Monoclinic ZnCdHgAsI3 from first principles

ZnCdHgAsI3 was modelled from Cd2HgAsI3 (Pm; itself a constructed crystal) by replacing 50% of the Cd by Zn in an ordered pattern.

We optimised the atoms and lattice with plane-wave r2SCAN in our DFT code, keeping the symmetry. We then ran the hybrid HSE06 (our DFT code) on the result. For comparison we relaxed it with PBEsol (our DFT code).

Computing times, on virtual CPUs of a shared AMD EPYC server
Method | k-points | One run
r2SCAN (our DFT code) | 4×6×4 | 91 s on 1 CPU
PBEsol (our DFT code) | 4×6×4 | 52 s on 1 CPU
r2SCAN+D3(BJ) (our DFT code) | 4×6×4 | 73 s on 1 CPU
HSE06 (our DFT code) | 2×3×2 | 56 s on 1 CPU
DD-r2SCANH (VASP) | 2×3×2 | not given
One run is the wall time to compute the 7-atom cell from scratch, at fixed geometry with those k-points, plus any analysis of its bands, orbitals and charges, which differs between methods. One run of DD-r2SCANH (VASP) leaves out the run for its permittivity.

Spin-orbit coupling is left out of the properties listed below, though the crystal holds Hg and I. The formation energy's elemental references include the I2 molecule.

The crystal is monoclinic (Pm). Its primitive cell in extended XYZ format, in Å:
7
Lattice="7.4064 0 0.0638 0 4.5463 0 -0.013 0 7.6029" pbc="T T T"
As 0.55 2.273 0.929
Zn 6.976 2.273 3.175
Cd 3.142 2.273 1.077
I 4.197 0 7.22
I 0.493 0 4.432
I 4.396 2.273 3.611
Hg 7.393 0 0.087

At 0 K, r2SCAN finds a vibration that is very soft or unstable.

Band gap (eV): r2SCAN gives 1.23, HSE06 gives 1.71, PBEsol gives 0.72
Formation energy (eV/atom): r2SCAN gives −0.564, PBEsol gives −0.466
Volume per atom (Å³): r2SCAN gives 36.57, PBEsol gives 34.98
Bulk modulus (GPa): PBEsol gives 18
Harmonic-mean electron mass (m_e): r2SCAN gives 0.166, PBEsol gives 0.122
Harmonic-mean hole mass (m_e): r2SCAN gives 0.40, PBEsol gives 0.27

In r2SCAN the gap is direct. BEEF-vdW in the program VASP disagrees on the volume per atom, giving 39.53 Å³. The hybrid DD-r2SCANH in the program VASP disagrees on the band gap, giving 2.17 eV.